Relaxed crystal structures

Sc4Ir7Si6 (Im-3m), relaxed in r2SCAN:
{"group": "Im-3m", "cell": {"a": 8.022}, "sites": [["Sc", "8c", 0.25, 0.25, 0.25], ["Ir", "2a", 0, 0, 0], ["Ir", "12d", 0.25, 0, 0.5], ["Si", "12e", 0.3182, 0, 0]]}

Er4Pd7Ga6 (Im-3m), relaxed in r2SCAN:
{"group": "Im-3m", "cell": {"a": 8.446}, "sites": [["Er", "8c", 0.25, 0.25, 0.25], ["Pd", "2a", 0, 0, 0], ["Pd", "12d", 0.25, 0, 0.5], ["Ga", "12e", 0.3201, 0, 0]]}

Sc4Rh7As6 (Im-3m), relaxed in r2SCAN:
{"group": "Im-3m", "cell": {"a": 8.141}, "sites": [["Sc", "8c", 0.25, 0.25, 0.25], ["Rh", "2a", 0, 0, 0], ["Rh", "12d", 0.25, 0, 0.5], ["As", "12e", 0.3149, 0, 0]]}

Sc4Ru7Ge6 (Im-3m), relaxed in r2SCAN:
{"group": "Im-3m", "cell": {"a": 8.109}, "sites": [["Sc", "8c", 0.25, 0.25, 0.25], ["Ru", "2a", 0, 0, 0], ["Ru", "12d", 0.25, 0, 0.5], ["Ge", "12e", 0.3104, 0, 0]]}

Sc4Rh7Ge6 (Im-3m), relaxed in r2SCAN:
{"group": "Im-3m", "cell": {"a": 8.122}, "sites": [["Sc", "8c", 0.25, 0.25, 0.25], ["Rh", "2a", 0, 0, 0], ["Rh", "12d", 0.25, 0, 0.5], ["Ge", "12e", 0.3151, 0, 0]]}

Sc4Ni7Si6 (Im-3m), relaxed in r2SCAN:
{"group": "Im-3m", "cell": {"a": 7.726}, "sites": [["Sc", "8c", 0.25, 0.25, 0.25], ["Ni", "2a", 0, 0, 0], ["Ni", "12d", 0.25, 0, 0.5], ["Si", "12e", 0.3268, 0, 0]]}
